Relaxed structures: P-31c Ti6O(0001) on F-43m AlSb(111)A

3 cells of Ti6O(0001) on 4 of AlSb(111)A, with [01-10] along [10-1]; the film is strained by −1.2% and −1.2% in the plane and +0.7% along its normal. The learned potential PET-MAD placed the film on the substrate, for up to three pairs of terminations. DFT then relaxed up to 6 Å on each side of the interface, with the rest of the substrate held and the rest of the film rigid, and the same atoms of each slab alone.

The interface (28 Al, 9 O, 28 Sb and 54 Ti atoms), relaxed in r2SCAN+rVV10:
119
Lattice="8.7189 0 0 -4.3594 7.5508 0 0 0 50.4" pbc="T T F"
Al 0.002 5.039 6.558
Sb 4.36 2.517 7.293
Sb 0.002 2.628 7.668
Sb -2.088 6.24 7.671
Sb 2.092 6.245 7.667
Al 0.003 0.008 8.226
Al 4.361 0.185 8.549
Al 2.34 3.688 8.544
Al 6.38 3.685 8.544
Sb 0.001 0 11.001
Sb 4.36 0.008 11.197
Sb 2.188 3.77 11.194
Sb 6.532 3.77 11.194
Al 2.18 1.258 12.02
Al 6.539 1.258 12.02
Al 0 5.034 12.02
Al 4.359 5.034 12.02
Sb 2.18 1.258 14.69
Sb 6.539 1.258 14.69
Sb 0 5.034 14.69
Sb 4.359 5.034 14.69
Al 0 2.517 15.58
Al 4.359 2.517 15.58
Al -2.18 6.292 15.58
Al 2.18 6.292 15.58
Sb 0 2.517 18.249
Sb 4.359 2.517 18.249
Sb -2.18 6.292 18.249
Sb 2.18 6.292 18.249
Al 0 0 19.139
Al 4.359 0 19.139
Al -2.18 3.775 19.139
Al 2.18 3.775 19.139
Sb 0 0 21.809
Sb 4.359 0 21.809
Sb -2.18 3.775 21.809
Sb 2.18 3.775 21.809
Al 2.18 1.258 22.699
Al 6.539 1.258 22.699
Al 0 5.034 22.699
Al 4.359 5.034 22.699
Sb 4.355 4.998 25.341
Sb -0.014 5.068 25.337
Sb 2.091 1.266 25.389
Sb 6.584 1.268 25.392
Al 4.334 2.467 26.166
Al -2.216 6.27 26.24
Al 2.194 6.263 26.218
Al -0.024 2.629 26.443
Sb -0.115 0.456 28.734
Sb 4.322 2.337 28.848
Al 1.318 2.89 28.834
Sb 2.257 5.571 28.844
Al -1.419 2.922 28.854
Sb -2.308 5.645 28.89
Al -0.002 7.148 29.23
Ti 1.462 1.232 31.098
Ti 7.28 1.312 31.143
Ti 2.874 3.737 31.055
Ti 5.816 3.731 31.073
Ti 4.337 6.261 31.052
Ti -0.015 3.821 31.186
Ti 4.369 1.176 31.373
Ti -1.389 6.33 31.381
Ti 1.406 6.362 31.366
Ti 4.358 4.621 33.327
Ti 0.026 2.121 33.398
Ti 2.865 2.1 33.397
Ti 5.829 2.091 33.427
Ti -1.502 4.586 33.429
Ti 1.459 4.604 33.417
Ti -2.949 7.126 33.403
Ti 2.915 7.179 33.415
Ti 0.003 7.122 33.602
O -2.941 5.449 34.646
O 5.841 0.444 34.707
O 1.458 2.948 34.656
Ti 1.455 1.279 35.898
Ti 4.383 1.28 35.94
Ti 7.271 1.272 35.922
Ti 0.025 3.796 35.903
Ti 2.898 3.766 35.901
Ti 5.793 3.799 35.907
Ti -1.487 6.278 35.909
Ti 1.474 6.316 35.938
Ti 4.37 6.295 35.905
Ti -0.017 2.119 38.17
Ti 2.91 2.089 38.172
Ti 5.829 2.12 38.173
Ti -1.449 4.606 38.172
Ti 1.469 4.637 38.173
Ti 4.342 4.636 38.17
Ti 2.91 7.123 38.172
Ti -2.89 7.154 38.173
Ti -0.017 7.153 38.17
O 2.907 0.431 39.416
O -1.452 2.948 39.416
O 2.907 5.465 39.416
Ti 1.465 1.265 40.636
Ti 4.346 1.263 40.641
Ti 7.265 1.279 40.638
Ti -0.014 3.78 40.641
Ti 2.906 3.796 40.638
Ti 5.825 3.782 40.636
Ti -1.454 6.313 40.638
Ti 1.465 6.299 40.636
Ti 4.346 6.297 40.641
Ti 0.043 2.126 42.876
Ti 2.867 2.131 42.877
Ti 5.815 2.064 42.874
Ti -1.492 4.648 42.877
Ti 1.455 4.581 42.874
Ti 4.402 4.643 42.876
Ti -2.904 7.097 42.874
Ti 0.042 7.16 42.876
Ti 2.867 7.165 42.877
O 5.813 0.43 43.891
O 1.454 2.947 43.891
O -2.906 5.464 43.891

The strained slab of P-31c Ti6O(0001) alone (9 O and 54 Ti atoms), relaxed in r2SCAN+rVV10:
63
Lattice="8.7189 0 0 -4.3594 7.5508 0 0 0 25.92" pbc="T T F"
Ti 1.418 1.253 6.623
Ti 4.324 1.276 6.631
Ti 7.253 1.285 6.622
Ti -0.037 3.792 6.63
Ti 2.893 3.801 6.623
Ti 5.779 3.77 6.623
Ti -1.466 6.319 6.622
Ti 1.417 6.286 6.623
Ti 4.323 6.309 6.631
Ti 0.013 2.106 8.813
Ti 2.87 2.11 8.804
Ti 5.803 2.077 8.813
Ti -1.488 4.629 8.804
Ti 1.443 4.593 8.812
Ti 4.372 4.623 8.813
Ti -2.917 7.11 8.812
Ti 0.012 7.14 8.813
Ti 2.87 7.145 8.804
O 5.801 0.422 10.071
O 1.442 2.939 10.071
O -2.917 5.456 10.071
Ti 7.247 1.245 11.316
Ti 1.442 1.273 11.316
Ti 4.364 1.259 11.316
Ti 0.004 3.776 11.316
Ti 2.887 3.762 11.316
Ti 5.802 3.79 11.316
Ti -1.472 6.279 11.316
Ti 1.442 6.307 11.316
Ti 4.364 6.293 11.316
Ti -0.029 2.109 13.569
Ti 2.899 2.078 13.572
Ti 5.817 2.11 13.573
Ti -1.461 4.595 13.572
Ti 1.457 4.626 13.573
Ti 4.33 4.626 13.569
Ti -2.902 7.143 13.573
Ti -0.029 7.143 13.569
Ti 2.898 7.112 13.572
O 2.895 0.42 14.816
O -1.464 2.937 14.816
O 2.895 5.454 14.816
Ti 1.453 1.254 16.035
Ti 4.334 1.253 16.04
Ti 7.253 1.268 16.037
Ti -0.025 3.769 16.04
Ti 2.894 3.785 16.037
Ti 5.813 3.771 16.035
Ti -1.466 6.302 16.037
Ti 1.453 6.288 16.035
Ti 4.334 6.286 16.04
Ti 0.031 2.115 18.276
Ti 2.855 2.121 18.277
Ti 5.803 2.053 18.274
Ti -1.504 4.638 18.277
Ti 1.444 4.57 18.274
Ti 4.39 4.632 18.276
Ti -2.916 7.087 18.274
Ti 0.031 7.149 18.276
Ti 2.855 7.155 18.277
O 5.801 0.42 19.291
O 1.442 2.937 19.291
O -2.918 5.454 19.291

The interface (28 Al, 9 O, 28 Sb and 54 Ti atoms), relaxed in r2SCAN+rVV10:
119
Lattice="8.7189 0 0 -4.3594 7.5508 0 0 0 51.84" pbc="T T F"
Sb 4.359 2.458 6.67
Sb -2.126 6.327 6.675
Sb 2.126 6.329 6.678
Al 4.357 0.007 7.838
Al 2.756 4.11 7.909
Al 5.966 4.109 7.911
Al 4.362 6.901 7.911
Sb 0.003 0.021 10.5
Sb 4.361 0.006 10.517
Sb -2.167 3.775 10.501
Sb 2.175 3.778 10.501
Al 2.193 1.262 11.388
Al 6.529 1.259 11.387
Al 4.364 5.043 11.398
Al 0.002 5.053 11.387
Sb 2.18 1.258 14.066
Sb 6.539 1.258 14.066
Sb 0 5.034 14.066
Sb 4.359 5.034 14.066
Al 0 2.517 14.956
Al 4.359 2.517 14.956
Al -2.18 6.292 14.956
Al 2.18 6.292 14.956
Sb 0 2.517 17.626
Sb 4.359 2.517 17.626
Sb -2.18 6.292 17.626
Sb 2.18 6.292 17.626
Al 0 0 18.516
Al 4.359 0 18.516
Al -2.18 3.775 18.516
Al 2.18 3.775 18.516
Sb 0 0 21.185
Sb 4.359 0 21.185
Sb -2.18 3.775 21.185
Sb 2.18 3.775 21.185
Al 2.18 1.258 22.075
Al 6.539 1.258 22.075
Al 0 5.034 22.075
Al 4.359 5.034 22.075
Sb 2.18 1.258 24.745
Sb 6.539 1.258 24.745
Sb 0 5.034 24.745
Sb 4.359 5.034 24.745
Al -2.18 6.292 25.3
Al -0.069 2.484 25.698
Al 4.423 2.481 25.674
Al 2.175 6.369 25.706
Al 2.194 3.766 28.217
Sb 4.535 2.417 28.302
Sb -0.158 2.477 28.337
Sb 2.154 6.439 28.351
Al 8.405 0.189 29.93
Al 4.608 0.157 29.963
Al 6.52 3.497 29.97
Sb -2.212 6.317 30.071
Sb 2.346 3.601 30.749
Ti -0.748 2.11 32.35
Ti 4.976 2.163 32.313
Ti -3.655 7.14 32.443
Ti 2.156 7.207 32.364
Ti -2.185 4.648 32.491
Ti 0.635 4.694 32.544
Ti -0.748 7.116 32.482
Ti 3.762 4.768 32.633
Ti 2.127 1.875 32.669
Ti 7.989 0.44 34.65
Ti 5.081 0.475 34.636
Ti 6.5 2.912 34.628
Ti 0.705 2.974 34.703
Ti 3.601 2.967 34.707
Ti 2.15 5.478 34.702
Ti 2.171 0.371 34.811
Ti -0.746 5.466 34.773
Ti 5.12 5.482 34.8
O 6.532 1.266 35.909
O 2.163 3.796 35.959
O -2.168 6.281 36.028
Ti -0.751 2.093 37.179
Ti 2.164 2.128 37.214
Ti 5.092 2.108 37.178
Ti -2.183 4.623 37.235
Ti 0.745 4.621 37.224
Ti 3.608 4.612 37.216
Ti -3.628 7.138 37.228
Ti -0.732 7.128 37.231
Ti 2.165 7.163 37.184
Ti 2.186 0.441 39.469
Ti 5.059 0.44 39.466
Ti 7.986 0.409 39.469
Ti 3.627 2.926 39.469
Ti 0.699 2.957 39.466
Ti 6.545 2.958 39.469
Ti -0.733 5.443 39.469
Ti 2.186 5.474 39.469
Ti 5.059 5.474 39.466
O 3.623 1.268 40.712
O -0.736 3.785 40.712
O 3.623 6.302 40.712
Ti -0.738 2.116 41.934
Ti 2.182 2.102 41.932
Ti 5.062 2.1 41.937
Ti -2.178 4.619 41.932
Ti 0.703 4.617 41.937
Ti 3.622 4.633 41.934
Ti -3.657 7.134 41.937
Ti 2.182 7.136 41.932
Ti -0.738 7.15 41.934
Ti 2.172 0.384 44.17
Ti 5.118 0.446 44.173
Ti 7.943 0.452 44.173
Ti 6.531 2.901 44.17
Ti 0.759 2.963 44.173
Ti 3.583 2.969 44.173
Ti 2.172 5.418 44.17
Ti -0.776 5.486 44.173
Ti 5.118 5.48 44.173
O 6.53 1.268 45.187
O 2.17 3.784 45.187
O -2.189 6.301 45.187

The interface (28 Al, 9 O, 28 Sb and 54 Ti atoms), relaxed in r2SCAN+rVV10:
119
Lattice="8.7189 0 0 -4.3594 7.5508 0 0 0 50.4" pbc="T T F"
Al 0.002 5.039 6.969
Sb 4.36 2.517 7.704
Sb 0.002 2.628 8.079
Sb -2.088 6.24 8.082
Sb 2.092 6.245 8.078
Al 0.003 0.008 8.637
Al 4.361 0.185 8.96
Al 2.34 3.688 8.955
Al 6.38 3.685 8.955
Sb 0.001 0 11.411
Sb 4.36 0.008 11.608
Sb 2.188 3.77 11.605
Sb 6.532 3.77 11.604
Al 2.18 1.258 12.431
Al 6.539 1.258 12.431
Al 0 5.034 12.431
Al 4.359 5.034 12.431
Sb 2.18 1.258 15.101
Sb 6.539 1.258 15.101
Sb 0 5.034 15.101
Sb 4.359 5.034 15.101
Al 0 2.517 15.991
Al 4.359 2.517 15.991
Al -2.18 6.292 15.991
Al 2.18 6.292 15.991
Sb 0 2.517 18.66
Sb 4.359 2.517 18.66
Sb -2.18 6.292 18.66
Sb 2.18 6.292 18.66
Al 0 0 19.55
Al 4.359 0 19.55
Al -2.18 3.775 19.55
Al 2.18 3.775 19.55
Sb 0 0 22.22
Sb 4.359 0 22.22
Sb -2.18 3.775 22.22
Sb 2.18 3.775 22.22
Al 2.18 1.258 23.11
Al 6.539 1.258 23.11
Al 0 5.034 23.11
Al 4.359 5.034 23.11
Sb 6.636 1.379 25.744
Sb 2.181 1.146 25.779
Sb -0.021 5.037 25.839
Sb 4.199 5.108 25.764
Al 4.354 2.542 26.533
Al 0.115 2.557 26.834
Al -2.252 6.164 26.775
Al 2.049 6.449 26.758
Al 5.751 0.114 28.997
Al 1.76 2.43 29
Al 5.468 5.073 29.014
Sb 4.535 2.54 29.298
Sb -1.134 2.276 29.412
Sb 2.732 5.141 29.445
Sb -1.546 7.397 29.353
O 1.515 2.526 30.79
O -2.875 5.016 30.783
O 1.461 7.537 30.791
Ti 1.455 0.837 31.844
Ti 4.415 0.817 31.878
Ti 7.303 0.779 31.867
Ti 0.055 3.323 31.881
Ti 2.926 3.329 31.894
Ti 5.881 3.369 31.859
Ti 4.393 5.839 31.877
Ti -1.459 5.883 31.867
Ti 1.467 5.879 31.888
Ti 2.928 1.635 34.078
Ti 0.012 1.673 34.094
Ti 5.867 1.683 34.078
Ti -1.418 4.173 34.094
Ti 1.5 4.185 34.11
Ti 4.381 4.189 34.087
Ti -2.869 6.714 34.091
Ti 0.012 6.709 34.105
Ti 2.937 6.675 34.1
O -1.426 2.506 35.338
O 2.942 5.016 35.341
O -1.425 7.541 35.34
Ti 1.497 0.821 36.581
Ti 4.374 0.821 36.585
Ti 7.292 0.843 36.586
Ti 0.014 3.338 36.585
Ti 5.857 3.338 36.581
Ti 2.933 3.36 36.586
Ti -1.426 5.877 36.586
Ti 1.497 5.855 36.581
Ti 4.374 5.855 36.585
Ti 5.844 1.649 38.844
Ti 0.045 1.676 38.842
Ti 2.921 1.674 38.841
Ti -1.439 4.191 38.841
Ti 1.485 4.166 38.844
Ti 4.404 4.193 38.842
Ti -2.875 6.683 38.844
Ti 0.045 6.71 38.842
Ti 2.921 6.708 38.841
O 1.485 2.505 40.083
O -2.875 5.022 40.083
O 1.485 7.539 40.083
Ti 1.478 0.842 41.301
Ti 4.401 0.818 41.293
Ti 7.279 0.818 41.302
Ti 0.041 3.335 41.293
Ti 2.92 3.335 41.302
Ti 5.837 3.359 41.301
Ti -1.44 5.852 41.302
Ti 1.478 5.876 41.301
Ti 4.401 5.852 41.293
Ti 2.949 1.65 43.508
Ti 0.024 1.66 43.511
Ti 5.841 1.666 43.509
Ti -1.41 4.167 43.508
Ti 1.481 4.183 43.509
Ti 4.384 4.177 43.511
Ti -2.878 6.7 43.509
Ti 0.024 6.694 43.511
Ti 2.949 6.684 43.508

The strained slab of P-31c Ti6O(0001) alone (9 O and 54 Ti atoms), relaxed in r2SCAN+rVV10:
63
Lattice="8.7189 0 0 -4.3594 7.5508 0 0 0 25.92" pbc="T T F"
O 1.471 2.507 6.638
O -2.888 5.024 6.638
O 1.471 7.541 6.638
Ti 4.413 0.82 7.634
Ti 7.248 0.82 7.642
Ti 1.458 0.865 7.639
Ti 0.054 3.337 7.634
Ti 2.888 3.337 7.642
Ti 5.818 3.383 7.639
Ti -1.471 5.854 7.643
Ti 1.458 5.899 7.639
Ti 4.413 5.854 7.634
Ti -0.003 1.691 9.865
Ti 2.911 1.655 9.863
Ti 5.838 1.675 9.868
Ti -1.448 4.172 9.863
Ti 1.478 4.192 9.868
Ti 4.357 4.208 9.865
Ti -2.881 6.709 9.868
Ti -0.002 6.726 9.865
Ti 2.911 6.689 9.863
O -1.444 2.513 11.115
O 2.915 5.03 11.115
O -1.445 7.547 11.115
Ti 1.477 0.83 12.354
Ti 4.353 0.831 12.358
Ti 7.272 0.852 12.359
Ti -0.006 3.347 12.358
Ti 5.836 3.347 12.354
Ti 2.913 3.369 12.359
Ti -1.447 5.886 12.359
Ti 1.477 5.864 12.354
Ti 4.353 5.864 12.358
Ti 0.024 1.685 14.614
Ti 2.9 1.684 14.614
Ti 5.824 1.659 14.617
Ti -1.459 4.201 14.614
Ti 1.464 4.176 14.617
Ti 4.384 4.202 14.614
Ti -2.895 6.692 14.617
Ti 0.024 6.719 14.614
Ti 2.9 6.718 14.614
O 1.464 2.514 15.856
O -2.895 5.031 15.856
O 1.464 7.548 15.856
Ti 4.381 0.827 17.066
Ti 7.259 0.828 17.075
Ti 1.457 0.852 17.074
Ti 0.021 3.344 17.066
Ti 2.899 3.345 17.075
Ti 5.817 3.369 17.074
Ti -1.46 5.862 17.075
Ti 1.457 5.886 17.074
Ti 4.38 5.861 17.066
Ti 0.004 1.669 19.284
Ti 2.929 1.66 19.281
Ti 5.821 1.675 19.282
Ti -1.431 4.177 19.281
Ti 1.461 4.192 19.282
Ti 4.363 4.186 19.284
Ti -2.898 6.709 19.282
Ti 0.004 6.703 19.284
Ti 2.929 6.694 19.281
